Computed properties of Lu2PdAg (P4/mmm)

Lu2PdAg was derived from Sc2PdAg (P4/mmm; itself a constructed crystal) by replacing Sc by Lu.

Structure relaxed by r2SCAN in our DFT code. Relaxed separately: the hybrid HSE06 (our DFT code), PBEsol (our DFT code) and the machine-learned potential MACE-MPA-0.

Computing times, on virtual CPUs of a shared Intel Xeon server
Method | k-points | One run
r2SCAN (our DFT code) | 12×12×6 | 1.8 min on 1 CPU
r2SCAN (VASP) | 12×12×6 | not given
PBEsol (our DFT code) | 12×12×6 | 71 s on 1 CPU
r2SCAN+SOC (our DFT code) | 12×12×6 | 2.1 min on 2 CPUs
HSE06 (our DFT code) | 10×10×5 | 71 s on 6 CPUs
MACE-MPA-0 | n/a | under 1 s on 1 CPU
PBEsol+DMFT (w2dynamics) | 14×14×8 | not given
One run is the wall time to compute the 4-atom cell from scratch, at fixed geometry with those k-points, plus any analysis of its bands, orbitals and charges, which differs between methods. DMFT's k-points and times are for primitive cells, which can have fewer atoms, and one run covers its bands and all the iterations of its loop.

HSE06 tends to make a metal's bands too wide and its moments too large, so a GGA is often nearer to measurement. The density of states is a broadened average over interpolated bands, and can be 20% or more from the value at the Fermi level itself.

data_Lu2PdAg
_symmetry_space_group_name_H-M 'P4/mmm'
_symmetry_Int_Tables_number 123
_cell_length_a 3.476
_cell_length_b 3.476
_cell_length_c 6.965
_cell_angle_alpha 90
_cell_angle_beta 90
_cell_angle_gamma 90
loop_
_atom_site_label
_atom_site_fract_x
_atom_site_fract_y
_atom_site_fract_z
Lu1 0 0 0.2385
Pd1 0.5 0.5 0
Ag1 0.5 0.5 0.5

Formation energy (eV/atom): r2SCAN gives −0.637, HSE06 gives −0.695, PBEsol gives −0.613, MACE-MPA-0 gives −0.662
Volume per atom (Å³): r2SCAN gives 21.04, HSE06 gives 21.64, PBEsol gives 20.50, MACE-MPA-0 gives 21.61
Bulk modulus (GPa): PBEsol gives 96, MACE-MPA-0 gives 79
Density of states at E_F (states/eV per atom): r2SCAN gives 0.63, HSE06 gives 0.54, PBEsol gives 0.66
Shear modulus (GPa): PBEsol gives 34, MACE-MPA-0 gives 30
Debye temperature from elasticity (K): PBEsol gives 211, MACE-MPA-0 gives 199
Highest phonon at Γ (cm⁻¹): r2SCAN gives 129, HSE06 gives 122, PBEsol gives 129, MACE-MPA-0 gives 93

It has no band gap in r2SCAN. It has none in HSE06 either. Dynamical mean-field theory (PBEsol+DMFT in w2dynamics; U = 5.1 eV and J = 0.7 eV on Pd d; no 4f states) describes the paramagnet at 600 K. Such results depend on U and J. The paramagnet is a Fermi liquid. It has a mass enhancement of 1.0 and no large unscreened d moment.

At 0 K, r2SCAN finds no imaginary vibration at the zone centre.